Relaxed structures: Fe6GaAl

In Fe6GaAl, every Al atom was replaced by Mg or In. Each began in the structure of Fe6GaAl, and the atoms and the lattice relaxed within its symmetry.

Fe6GaAl (P4/mmm), spin-polarized, relaxed in r2SCAN (our DFT code):
{"group": "P4/mmm", "cell": {"a": 3.638, "c": 7.3}, "sites": [["Al", "1d", 0.5, 0.5, 0.5], ["Fe", "1a", 0, 0, 0], ["Fe", "1b", 0, 0, 0.5], ["Fe", "4i", 0, 0.5, 0.2503], ["Ga", "1c", 0.5, 0.5, 0]]}

Fe6GaAl (P4/mmm), spin-polarized, relaxed in PBEsol (our DFT code):
{"group": "P4/mmm", "cell": {"a": 3.598, "c": 7.199}, "sites": [["Al", "1d", 0.5, 0.5, 0.5], ["Fe", "1a", 0, 0, 0], ["Fe", "1b", 0, 0, 0.5], ["Fe", "4i", 0, 0.5, 0.2496], ["Ga", "1c", 0.5, 0.5, 0]]}

Fe6GaAl (P4/mmm), spin-polarized, relaxed in AM05 (VASP):
{"group": "P4/mmm", "cell": {"a": 3.596, "c": 7.199}, "sites": [["Al", "1d", 0.5, 0.5, 0.5], ["Fe", "1a", 0, 0, 0], ["Fe", "1b", 0, 0, 0.5], ["Fe", "4i", 0, 0.5, 0.2495], ["Ga", "1c", 0.5, 0.5, 0]]}

Fe6GaAl (P4/mmm), spin-polarized, relaxed in rMS-RPBEl (VASP):
{"group": "P4/mmm", "cell": {"a": 3.634, "c": 7.282}, "sites": [["Al", "1d", 0.5, 0.5, 0.5], ["Fe", "1a", 0, 0, 0], ["Fe", "1b", 0, 0, 0.5], ["Fe", "4i", 0, 0.5, 0.2497], ["Ga", "1c", 0.5, 0.5, 0]]}

Fe6GaAl (P4/mmm), spin-polarized, relaxed in HSE12s (our DFT code):
{"group": "P4/mmm", "cell": {"a": 3.675, "c": 7.93}, "sites": [["Al", "1d", 0.5, 0.5, 0.5], ["Fe", "1a", 0, 0, 0], ["Fe", "1b", 0, 0, 0.5], ["Fe", "4i", 0, 0.5, 0.2506], ["Ga", "1c", 0.5, 0.5, 0]]}

Fe6GaAl (P4/mmm), spin-polarized, relaxed in HSE06 (our DFT code) (doubtful: it relaxed to a cell whose proportions differ from the given one's by over 8%):
{"group": "P4/mmm", "cell": {"a": 3.616, "c": 7.893}, "sites": [["Al", "1d", 0.5, 0.5, 0.5], ["Fe", "1a", 0, 0, 0], ["Fe", "1b", 0, 0, 0.5], ["Fe", "4i", 0, 0.5, 0.2508], ["Ga", "1c", 0.5, 0.5, 0]]}

Fe6GaMg (P4/mmm), spin-polarized, relaxed in PBEsol (our DFT code):
{"group": "P4/mmm", "cell": {"a": 3.644, "c": 7.273}, "sites": [["Fe", "1a", 0, 0, 0], ["Fe", "1b", 0, 0, 0.5], ["Fe", "4i", 0, 0.5, 0.2415], ["Ga", "1c", 0.5, 0.5, 0], ["Mg", "1d", 0.5, 0.5, 0.5]]}

Fe6GaMg (P4/mmm), spin-polarized, relaxed in HSE12s (our DFT code) (doubtful: it relaxed to a cell whose proportions differ from the given one's by over 8%):
{"group": "P4/mmm", "cell": {"a": 3.706, "c": 8.213}, "sites": [["Fe", "1a", 0, 0, 0], ["Fe", "1b", 0, 0, 0.5], ["Fe", "4i", 0, 0.5, 0.2416], ["Ga", "1c", 0.5, 0.5, 0], ["Mg", "1d", 0.5, 0.5, 0.5]]}

Fe6GaMg (P4/mmm), spin-polarized, relaxed in HSE06 (our DFT code) (doubtful: it relaxed to a cell whose proportions differ from the given one's by over 8%):
{"group": "P4/mmm", "cell": {"a": 3.644, "c": 8.03}, "sites": [["Fe", "1a", 0, 0, 0], ["Fe", "1b", 0, 0, 0.5], ["Fe", "4i", 0, 0.5, 0.2446], ["Ga", "1c", 0.5, 0.5, 0], ["Mg", "1d", 0.5, 0.5, 0.5]]}

Fe6GaIn (P4/mmm), spin-polarized, relaxed in PBEsol (our DFT code):
{"group": "P4/mmm", "cell": {"a": 3.713, "c": 7.209}, "sites": [["Fe", "1a", 0, 0, 0], ["Fe", "1b", 0, 0, 0.5], ["Fe", "4i", 0, 0.5, 0.2364], ["Ga", "1c", 0.5, 0.5, 0], ["In", "1d", 0.5, 0.5, 0.5]]}

Fe6GaIn (P4/mmm), spin-polarized, relaxed in AM05 (VASP):
{"group": "P4/mmm", "cell": {"a": 3.713, "c": 7.19}, "sites": [["Fe", "1a", 0, 0, 0], ["Fe", "1b", 0, 0, 0.5], ["Fe", "4i", 0, 0.5, 0.2362], ["Ga", "1c", 0.5, 0.5, 0], ["In", "1d", 0.5, 0.5, 0.5]]}

Fe6GaIn (P4/mmm), spin-polarized, relaxed in rMS-RPBEl (VASP):
{"group": "P4/mmm", "cell": {"a": 3.73, "c": 7.357}, "sites": [["Fe", "1a", 0, 0, 0], ["Fe", "1b", 0, 0, 0.5], ["Fe", "4i", 0, 0.5, 0.2371], ["Ga", "1c", 0.5, 0.5, 0], ["In", "1d", 0.5, 0.5, 0.5]]}

Fe6GaIn (P4/mmm), spin-polarized, relaxed in HSE12s (our DFT code) (doubtful: it relaxed to a cell whose proportions differ from the given one's by over 8%):
{"group": "P4/mmm", "cell": {"a": 3.777, "c": 8.051}, "sites": [["Fe", "1a", 0, 0, 0], ["Fe", "1b", 0, 0, 0.5], ["Fe", "4i", 0, 0.5, 0.2395], ["Ga", "1c", 0.5, 0.5, 0], ["In", "1d", 0.5, 0.5, 0.5]]}

Fe6GaIn (P4/mmm), spin-polarized, relaxed in HSE06 (our DFT code) (doubtful: it relaxed to a cell whose proportions differ from the given one's by over 8%):
{"group": "P4/mmm", "cell": {"a": 3.721, "c": 7.953}, "sites": [["Fe", "1a", 0, 0, 0], ["Fe", "1b", 0, 0, 0.5], ["Fe", "4i", 0, 0.5, 0.2392], ["Ga", "1c", 0.5, 0.5, 0], ["In", "1d", 0.5, 0.5, 0.5]]}

Fe6GaIn (P4/mmm), held on the lattice of Fe6GaAl, spin-polarized, relaxed in r2SCAN (our DFT code):
{"group": "P4/mmm", "cell": {"a": 3.638, "c": 7.299}, "sites": [["Fe", "1a", 0, 0, 0], ["Fe", "1b", 0, 0, 0.5], ["Fe", "4i", 0, 0.5, 0.2378], ["Ga", "1c", 0.5, 0.5, 0], ["In", "1d", 0.5, 0.5, 0.5]]}

Fe6GaIn (P4/mmm), held on the lattice of Fe6GaAl, spin-polarized, relaxed in PBEsol (our DFT code):
{"group": "P4/mmm", "cell": {"a": 3.598, "c": 7.199}, "sites": [["Fe", "1a", 0, 0, 0], ["Fe", "1b", 0, 0, 0.5], ["Fe", "4i", 0, 0.5, 0.2377], ["Ga", "1c", 0.5, 0.5, 0], ["In", "1d", 0.5, 0.5, 0.5]]}

Fe6GaIn (P4/mmm), held on the lattice of Fe6GaAl, spin-polarized, relaxed in HSE12s (our DFT code):
{"group": "P4/mmm", "cell": {"a": 3.674, "c": 7.933}, "sites": [["Fe", "1a", 0, 0, 0], ["Fe", "1b", 0, 0, 0.5], ["Fe", "4i", 0, 0.5, 0.2405], ["Ga", "1c", 0.5, 0.5, 0], ["In", "1d", 0.5, 0.5, 0.5]]}

Fe6GaIn (P4/mmm), held on the lattice of Fe6GaAl, spin-polarized, relaxed in HSE06 (our DFT code) (doubtful: it relaxed to a cell whose proportions differ from the given one's by over 8%):
{"group": "P4/mmm", "cell": {"a": 3.615, "c": 7.898}, "sites": [["Fe", "1a", 0, 0, 0], ["Fe", "1b", 0, 0, 0.5], ["Fe", "4i", 0, 0.5, 0.2405], ["Ga", "1c", 0.5, 0.5, 0], ["In", "1d", 0.5, 0.5, 0.5]]}
